Relaxed structures from a DFT study of gaseous SbCl2(SH); name: dichloro(sulfanyl)antimony

They can include metastable forms and fragments. An ion may have rearranged or come apart. Learned potentials proposed many of the starting structures.

The neutral form of SbCl2(SH) (2 Cl, 1 H, 1 S and 1 Sb atoms, singlet), relaxed in ωB97X-D3(BJ):
5
pbc="F F F"
Sb -0.022 -0.169 -1.212
Cl 0.941 -1.959 -0.073
Cl 1.574 1.393 -0.547
S -1.681 0.375 0.406
H -0.811 0.36 1.426

The cation of SbCl2(SH) (2 Cl, 1 H, 1 S and 1 Sb atoms, charge +1, doublet), relaxed in ωB97X-D3(BJ):
5
pbc="F F F"
Sb 0.15 -0.286 -1.369
Cl 0.834 -1.98 -0.014
Cl 1.262 1.467 -0.286
S -1.397 0.753 0.33
H -0.849 0.046 1.339

The anion of SbCl2(SH) (2 Cl, 1 H, 1 S and 1 Sb atoms, charge -1, doublet), relaxed in ωB97X-D3(BJ):
5
pbc="F F F"
Sb 0.943 -0.094 -0.522
Cl 0.23 -2.497 0.249
Cl 1.347 2.368 -1.128
S -1.08 0.725 0.501
H -1.44 -0.502 0.899

The neutral form of SbCl(SH) (1 Cl, 1 H, 1 S and 1 Sb atoms, doublet), relaxed in ωB97X-D3(BJ):
4
pbc="F F F"
Sb 1.072 -0.756 -0.534
Cl 0.287 -1.378 1.581
S -0.696 0.735 -1.106
H -0.663 1.4 0.058

The cation of SbCl(SH) (1 Cl, 1 H, 1 S and 1 Sb atoms, charge +1, singlet), relaxed in ωB97X-D3(BJ):
4
pbc="F F F"
Sb -0.383 -0.704 -0.802
Cl 1.511 -0.147 -1.879
S 0.011 0.609 1.039
H -1.138 0.242 1.641

The anion of SbCl(SH) (1 Cl, 1 H, 1 S and 1 Sb atoms, charge -1, singlet), relaxed in ωB97X-D3(BJ):
4
pbc="F F F"
Sb 1.247 -0.55 -0.209
Cl 0.223 -1.634 1.755
S -0.732 0.517 -1.119
H -0.738 1.667 -0.428
